Relaxed structures from a DFT study of the aqueous cleavage of the Ge-H bond of Ge(SiH3)(OH)2-H (a cluster model of SiGe) by HF; 3 further explicit waters

They can include metastable forms and fragments. Learned potentials proposed many of the starting structures.

The reactants' complex (1 F, 1 Ge, 13 H, 5 O and 1 Si atoms, singlet), relaxed in B3LYP-D4 in a continuum of water:
21
pbc="F F F"
O 0.336 0.499 -1.467
Ge -1.25 0.109 -0.612
O -0.922 0.407 1.147
Si -1.762 -2.218 -0.845
H -2.185 1.204 -1.143
F 1.175 2.722 -1.103
O 2.125 -1.325 -0.666
O 1.203 -1.149 1.899
O -0.081 3.015 1.352
H 0.828 1.764 -1.277
H -0.679 1.356 1.299
H -0.739 -3 -0.113
H -1.746 -2.559 -2.288
H -3.108 -2.461 -0.274
H 0.376 3.053 0.485
H 1.052 -0.161 -1.236
H 0.405 -0.595 1.703
H 3.045 -1.02 -0.69
H 0.853 -1.981 2.251
H 1.873 -1.325 0.293
H -0.798 3.664 1.286

The products' complex (1 F, 1 Ge, 13 H, 5 O and 1 Si atoms, singlet), relaxed in B3LYP-D4 in a continuum of water:
21
pbc="F F F"
O 0.354 1.476 -1.298
Ge -1.169 0.74 -0.747
O -1.185 -1.018 -1.002
Si -3.144 1.871 -1.477
H 0.03 -2.779 2.386
F -1.066 0.888 1.066
O 2.46 0.175 -0.118
O 1.365 0.469 2.345
O 1.275 -2.154 -0.922
H 1.159 1.031 -0.928
H -0.284 -1.441 -0.957
H -4.295 1.16 -0.877
H -3.05 3.266 -0.993
H -3.173 1.806 -2.955
H 1.82 -1.384 -0.628
H 0.212 -2.276 1.844
H 3.386 0.449 -0.19
H 2.201 0.284 0.834
H 0.462 0.608 1.995
H 1.319 -0.381 2.811
H 1.324 -2.788 -0.19

An intermediate (1 F, 1 Ge, 13 H, 5 O and 1 Si atoms, singlet), relaxed in B3LYP-D4 in a continuum of water:
21
pbc="F F F"
O 0.171 1.339 -0.362
Ge 1.139 -0.375 0.912
O -0.394 -1.28 0.444
Si 0.898 1.233 2.663
H 2.153 -0.375 -0.233
F 1.833 -1.814 1.866
O 0.545 0.578 -2.938
O -0.51 -1.845 -2.247
O -2.451 0.529 0.149
H -0.804 1.299 -0.239
H -0.481 -2.083 0.983
H 1.775 2.391 2.364
H 1.282 0.631 3.963
H -0.519 1.666 2.702
H 0.316 1.138 -1.325
H 0.161 -0.325 -2.802
H -0.048 1.016 -3.568
H -0.468 -1.713 -1.269
H 0.079 -2.593 -2.427
H -1.875 -0.241 0.363
H -2.802 0.825 1.002
